Relaxed point defects in Mg2Ge2As3P (C2)

Each is one defect in a periodic cell, named by the atoms that it adds and removes. Nearby atoms may have rearranged, and its site needn't be the most stable one. Unless it was free, the lattice is the bulk crystal's, which may come from another functional.

Mg in place of one As atom (As17Ge12Mg13P6, charge -3), loosely relaxed in r2SCAN:
48
Lattice="-3.4533 8.8984 -5.2076 3.4533 8.8984 5.2076 5.5047 0 -10.4165" pbc="T T T"
As 3.103 7.455 -11.989
As 3.02 13.228 -11.691
Mg 1.107 8.751 -10.919
As 5.437 16.098 -10.417
Mg 4.926 3.963 -10.233
Mg 3.978 6.486 -9.794
Mg 3.721 11.865 -9.641
As 2.496 4.389 -9.211
As 1.71 10.372 -8.973
Ge 5.958 14.707 -8.48
Ge 6.02 8.844 -8.403
Ge 5.997 2.766 -8.315
P 4.122 7.684 -7.658
P 4.101 13.472 -7.729
P 4.219 1.38 -7.622
Ge 2.474 2.858 -7.313
Ge 2.192 14.769 -7.151
Ge 2.248 8.947 -7.087
As 0.435 7.385 -6.694
As 6.749 10.379 -6.704
Mg 4.475 5.864 -5.918
Mg -1.588 8.851 -5.935
Mg 4.821 11.902 -5.856
As 2.633 4.174 -5.23
As 2.789 10.322 -5.137
As 2.681 16.025 -5.135
Mg 0.816 5.971 -4.556
Mg 7.078 8.933 -4.49
Mg 0.817 11.968 -4.478
As 5.077 7.347 -3.833
As -1.071 10.324 -3.797
Ge 3.231 2.868 -3.257
Ge 3.354 14.471 -3.252
Ge 3.242 8.844 -3.246
P 1.42 1.52 -2.7
P 1.424 7.496 -2.592
P 1.211 13.562 -2.583
Ge -0.338 2.956 -2.118
Ge -0.437 8.798 -2.05
Ge -0.661 14.703 -1.926
As 3.896 10.426 -1.521
As 3.682 4.44 -1.428
Mg 1.793 11.851 -0.869
Mg 1.525 5.897 -0.602
As 0.004 10.118 -0.027
Mg 4.297 8.888 0.597
As 2.296 13.263 1.245
As 2.32 7.351 1.44

Mg in place of one As atom (As17Ge12Mg13P6, charge +2, atomic moments summing to 0.6 μB), loosely relaxed in r2SCAN:
48
Lattice="-3.4533 8.8984 -5.2076 3.4533 8.8984 5.2076 5.5047 0 -10.4165" pbc="T T T"
As 3.123 7.354 -11.876
Mg 1.131 8.894 -11.239
Mg 3.597 12.464 -10.782
Mg 3.677 5.933 -9.798
As 1.653 10.392 -9.137
As 1.668 4.525 -8.896
Ge 6.073 8.818 -8.538
Ge 6.024 14.797 -8.529
Ge 5.911 2.984 -8.252
Mg 4.099 10.852 -8.262
P 4.071 13.457 -8.154
P 4.038 1.606 -7.895
P 4.146 7.597 -7.94
Ge 2.195 8.802 -7.284
Ge 2.235 14.722 -7.295
Ge 2.229 2.864 -7.2
As 0.315 7.423 -6.663
As 6.517 10.431 -6.726
Mg 4.556 6.039 -6.011
Mg -1.578 9.073 -5.968
Mg 4.636 12.154 -5.812
As 2.753 10.256 -5.372
As 2.839 4.247 -5.288
As 2.759 16.055 -5.305
Mg 0.936 5.969 -4.568
Mg 7.063 8.946 -4.609
Mg 0.825 11.88 -4.529
As 5.11 7.377 -3.876
As -1.057 4.439 -3.836
As -1.203 10.419 -3.76
Ge 3.242 8.888 -3.364
Ge 3.23 2.931 -3.28
Ge 3.168 14.801 -3.255
P 1.337 1.645 -2.73
P 1.374 7.629 -2.693
P 1.322 13.499 -2.633
Ge -0.542 8.832 -2.073
Ge -0.483 2.953 -1.999
Ge -0.558 14.687 -1.831
As 3.817 4.418 -1.469
As 3.823 10.303 -1.481
Mg 1.837 5.99 -0.791
Mg 1.916 11.898 -0.761
As -0.041 10.247 -0.114
As 0.049 4.246 0.034
As 0.051 16.203 -0.031
Mg 4.325 8.837 0.63
As 2.36 7.263 1.454

Mg in place of one As atom (As17Ge12Mg13P6, charge +4, atomic moments summing to 0.5 μB), relaxed in r2SCAN:
48
Lattice="-3.4533 8.8984 -5.2076 3.4533 8.8984 5.2076 5.5047 0 -10.4165" pbc="T T T"
Ge 2.916 11.88 -12.955
As 3.229 7.289 -11.84
Mg 1.196 8.865 -11.388
As 5.103 3.638 -9.825
Mg 3.608 5.889 -9.674
Mg 3.928 11.323 -9.406
As 1.558 10.336 -9.231
Ge 6.063 8.73 -8.474
Ge 6.064 14.74 -8.482
P 4.189 1.98 -8.339
P 4.012 13.528 -8.172
P 4.137 7.555 -7.888
Ge 2.286 2.998 -7.374
Ge 2.233 8.867 -7.423
Ge 2.177 14.708 -7.204
As 6.5 10.264 -6.664
As 0.503 7.322 -6.65
As 0.376 13.183 -6.62
Mg 4.555 11.93 -6.098
Mg -1.367 9.008 -5.906
Mg 3.301 6.86 -5.634
Mg 5.955 5.043 -5.467
As 3.092 4.247 -5.37
As 2.727 10.189 -5.391
As 2.751 16.105 -5.305
Mg 7.197 8.822 -4.64
Mg 0.824 5.729 -4.511
Mg 0.916 11.83 -4.426
As 5.005 13.338 -3.954
As 5.206 7.324 -3.867
As -1.071 10.337 -3.652
Ge 3.335 8.927 -3.369
Ge 3.216 2.911 -3.302
Ge 3.207 14.782 -3.283
P 1.527 7.51 -2.799
P 1.399 1.576 -2.657
P 1.386 13.481 -2.562
Ge -0.373 8.688 -2.064
Ge -0.485 2.716 -1.848
Ge -0.47 14.705 -1.835
As 4.01 10.327 -1.492
Mg 2.104 6.103 -0.822
Mg 2.014 11.84 -0.725
As 0.262 9.985 -0.115
As 0.217 16.147 -0.002
Mg 4.289 8.829 0.67
As 2.349 7.197 1.484
As 2.371 13.152 1.551

Mg in place of one Ge atom (As18Ge11Mg13P6, charge -2), relaxed in r2SCAN:
48
Lattice="-3.4533 8.8984 -5.2076 3.4533 8.8984 5.2076 5.5047 0 -10.4165" pbc="T T T"
As 3.15 7.37 -11.85
As 3.2 13.382 -11.781
Mg 1.153 8.905 -11.149
As 5.403 10.119 -10.429
Mg 3.687 5.886 -9.77
Mg 3.622 11.948 -9.711
As 1.679 10.337 -9.008
As 1.654 4.398 -8.933
Ge 5.986 8.829 -8.455
Ge 5.993 14.788 -8.46
Mg 5.957 2.859 -8.418
P 3.957 1.547 -7.761
P 4.147 7.509 -7.826
P 4.17 13.483 -7.763
Ge 2.314 8.819 -7.198
Ge 2.283 14.729 -7.154
Ge 2.173 2.807 -7.135
As 6.656 10.336 -6.659
As 0.423 7.389 -6.636
As 0.446 13.239 -6.591
Mg 4.64 5.887 -5.916
Mg -1.491 8.982 -5.866
Mg 4.723 11.874 -5.875
As 2.729 4.218 -5.209
As 2.862 10.143 -5.214
As 2.749 16.12 -5.198
Mg 0.857 5.909 -4.515
Mg 7.027 8.904 -4.469
Mg 0.947 11.783 -4.47
As 5.076 7.303 -3.776
As -0.987 10.292 -3.745
Ge 3.247 2.88 -3.234
Ge 3.23 8.773 -3.223
Ge 3.234 14.767 -3.226
P 1.379 1.616 -2.624
P 1.416 7.455 -2.579
P 1.333 13.548 -2.636
Ge -0.473 2.957 -2.043
Ge -0.446 8.761 -2.027
Ge -0.509 14.833 -1.898
As 3.683 10.337 -1.411
Mg 1.67 11.86 -0.784
Mg 1.897 5.872 -0.673
As 0.017 4.246 -0.107
As 0.05 16.213 0.027
Mg 4.301 8.912 0.69
As 2.287 13.281 1.305
As 2.348 7.373 1.43

Ge in place of one Mg atom (As18Ge13Mg11P6, charge +2), relaxed in r2SCAN:
48
Lattice="-3.4533 8.8984 -5.2076 3.4533 8.8984 5.2076 5.5047 0 -10.4165" pbc="T T T"
As 3.099 7.411 -11.768
As 3.184 13.298 -11.83
Ge 1.189 8.878 -11.095
As 5.479 4.176 -10.356
Mg 3.643 5.894 -9.65
Mg 3.703 11.882 -9.734
As 1.681 10.293 -9.075
Ge 6.027 8.821 -8.453
Ge 5.92 14.785 -8.458
Ge 6.03 2.841 -8.379
P 4.173 7.538 -7.829
P 4.108 13.491 -7.796
P 4.134 1.486 -7.725
Ge 2.256 14.782 -7.256
Ge 2.303 8.766 -7.204
Ge 2.22 2.822 -7.134
As 0.421 7.369 -6.652
As 0.444 13.256 -6.659
As 6.609 10.322 -6.634
Mg 4.628 5.907 -5.945
Mg -1.569 8.898 -5.924
Mg 4.612 11.834 -5.926
As 2.731 4.238 -5.24
As 2.718 10.16 -5.242
As 2.782 16.188 -5.25
Mg 0.86 5.941 -4.508
Mg 7.044 8.85 -4.529
Mg 0.878 11.855 -4.501
As 5.035 7.37 -3.827
As -1.091 10.306 -3.775
As 5.148 13.227 -3.795
As -1.128 4.462 -3.713
Ge 3.206 2.891 -3.293
Ge 3.168 8.811 -3.247
Ge 3.326 14.75 -3.235
P 1.409 13.531 -2.672
P 1.372 1.63 -2.598
P 1.326 7.514 -2.581
Ge -0.5 2.889 -1.95
Ge -0.464 14.765 -1.994
Ge -0.471 8.873 -1.934
As 3.775 10.323 -1.433
Mg 1.867 5.858 -0.703
Mg 1.887 11.968 -0.707
As 0.06 10.205 0.017
As -0.007 16.12 -0.018
Mg 4.279 8.954 0.712
As 2.364 7.339 1.399
